Relaxed structures: Ca0.5Pb0.5Zr0.5Hf0.5O3/LaGa0.25Y0.75O3 on Ca0.5Pb0.5Zr0.5Hf0.5O3(001)

Each layer is strained to the substrate's lattice, and an alloy is one ordered cell. In a superlattice, the layers' middles were held while the interfaces relaxed.

Bulk LaGa0.25Y0.75O3, strained in its (001) plane, started from a⁻a⁻c⁺ tilts (LaGa0.25Y0.75O3), relaxed in r2SCAN:
{"group": "P-1", "cell": {"a": 5.743, "b": 5.743, "c": 8.629, "alpha": 90.4, "beta": 90.67, "gamma": 90.0}, "sites": [["Ga", "1a", 0, 0, 0], ["La", "2i", 0.0133, 0.4527, 0.2344], ["La", "2i", 0.4793, 0.9596, 0.2376], ["O", "2i", 0.1167, 0.9586, 0.7609], ["O", "2i", 0.1913, 0.7217, 0.0508], ["O", "2i", 0.1954, 0.6966, 0.419], ["O", "2i", 0.272, 0.1962, 0.0521], ["O", "2i", 0.3028, 0.1958, 0.419], ["O", "2i", 0.3868, 0.4579, 0.7518], ["Y", "1b", 0, 0, 0.5], ["Y", "1e", 0.5, 0.5, 0], ["Y", "1h", 0.5, 0.5, 0.5]]}

Bulk LaGa0.25Y0.75O3, strained in its (001) plane, started from a⁻a⁻c⁻ tilts (LaGa0.25Y0.75O3), relaxed in r2SCAN:
{"group": "P-1", "cell": {"a": 5.743, "b": 5.743, "c": 8.629, "alpha": 90.4, "beta": 90.66, "gamma": 90.0}, "sites": [["Ga", "1a", 0, 0, 0], ["La", "2i", 0.0133, 0.4527, 0.2343], ["La", "2i", 0.4793, 0.9596, 0.2375], ["O", "2i", 0.1167, 0.9585, 0.7609], ["O", "2i", 0.1913, 0.7217, 0.0508], ["O", "2i", 0.1954, 0.6966, 0.419], ["O", "2i", 0.272, 0.1962, 0.0521], ["O", "2i", 0.3028, 0.1958, 0.4189], ["O", "2i", 0.3868, 0.4579, 0.7518], ["Y", "1b", 0, 0, 0.5], ["Y", "1e", 0.5, 0.5, 0], ["Y", "1h", 0.5, 0.5, 0.5]]}

A superlattice of the two layers (5 Ca, 3 Ga, 5 Hf, 13 La, 72 O, 6 Pb, 10 Y and 6 Zr atoms), relaxed in r2SCAN:
120
Lattice="5.743 0 0 0 5.743 0 0.3106 -0.2178 50.386" pbc="T T T"
O 4.763 3.87 0.201
O 3.833 0.848 0.377
Pb 5.733 2.818 2.047
O 0.511 5.716 2.025
O 2.395 3.196 2.109
Ca 2.842 5.539 2.205
O 4.025 1.164 3.713
O 4.537 4.107 3.733
Hf 5.73 0.021 4.078
Zr 2.874 2.882 4.09
O 1.232 1.636 4.419
O 1.708 4.614 4.493
O 5.183 -0.023 6.093
Ca 2.823 0.228 6.117
O 3.314 2.644 6.124
Pb 0.057 3.012 6.105
O 1.71 4.562 7.719
O 1.23 1.638 7.777
Zr 5.738 -0.009 8.126
Hf 2.866 2.863 8.126
O 4.022 1.164 8.533
O 4.502 4.088 8.474
O 2.429 3.099 10.149
O 0.547 0 10.166
Pb 5.676 2.735 10.159
Ca 2.909 5.512 10.153
O 4.036 1.152 11.777
O 4.512 4.093 11.84
Hf 5.735 -0.013 12.189
Zr 2.863 2.859 12.189
O 1.214 1.625 12.537
O 1.691 4.565 12.6
O 5.179 -0.025 14.211
Ca 2.817 0.205 14.224
O 3.297 2.618 14.228
Pb 5.793 2.982 14.218
O 1.709 4.555 15.85
O 1.22 1.63 15.902
Hf 2.859 2.849 16.247
Zr 5.733 -0.016 16.264
O 4.501 4.07 16.605
O 4.012 1.15 16.662
O 0.534 -0.012 18.3
Pb 5.667 2.741 18.292
O 2.404 3.078 18.266
Ca 2.9 5.49 18.277
O 4.005 1.118 19.935
O 4.468 4.103 19.937
Hf 5.709 -0.025 20.349
Zr 2.85 2.839 20.299
O 1.231 1.58 20.716
O 1.681 4.55 20.717
O 3.313 2.648 22.32
O 5.187 -0.082 22.361
La 2.814 0.159 22.43
Pb 5.785 2.984 22.554
O 1.164 1.532 24.125
O 1.662 4.648 24.091
Y 2.883 2.845 24.495
Ga 5.828 -0.038 24.556
O 4.23 1.104 24.906
O 4.686 4.138 24.907
La 5.706 2.563 26.51
La 3.039 5.48 26.515
O 0.706 0.183 26.569
O 2.258 3.075 26.637
O 4.073 1.087 28.086
O 4.663 3.959 28.09
Y 5.802 -0.06 28.813
Y 2.935 2.815 28.807
O 1.199 1.671 29.512
O 1.796 4.542 29.525
O 3.611 2.549 30.984
La 2.835 0.151 31.081
La 5.91 3.062 31.107
O 5.154 5.423 31.062
O 1.204 1.503 32.692
O 1.667 4.521 32.681
Ga 5.853 -0.098 33.13
Y 2.982 2.773 33.13
O 4.296 1.025 33.58
O 4.76 4.043 33.568
O 0.804 0.126 35.193
La 5.8 2.487 35.152
La 3.124 5.399 35.18
O 2.356 3 35.272
O 4.156 1.001 36.745
O 4.773 3.877 36.745
Y 5.903 -0.128 37.444
Y 3.032 2.743 37.444
O 1.291 1.609 38.143
O 1.907 4.485 38.143
O 3.707 2.487 39.617
La 2.939 0.088 39.709
La 0.263 2.999 39.736
O 5.259 5.361 39.696
O 1.295 1.438 41.309
O 1.767 4.455 41.294
Ga 5.943 -0.17 41.736
Y 3.078 2.702 41.739
O 4.377 0.945 42.175
O 4.855 3.965 42.171
La 5.899 2.406 43.742
O 0.88 0.034 43.762
La 3.201 5.317 43.765
O 2.449 2.921 43.865
O 4.248 0.913 45.308
O 4.881 3.773 45.348
Y 3.133 2.654 46.026
Y 5.993 5.528 45.987
O 1.397 1.499 46.669
O 1.983 4.388 46.676
O 3.805 2.376 48.186
La 0.356 2.911 48.234
La 3.007 0.01 48.259
O 5.345 5.308 48.259
O 1.381 1.368 49.79
O 1.874 4.317 49.763
Y 3.176 2.612 50.365
Zr 5.949 5.514 50.377
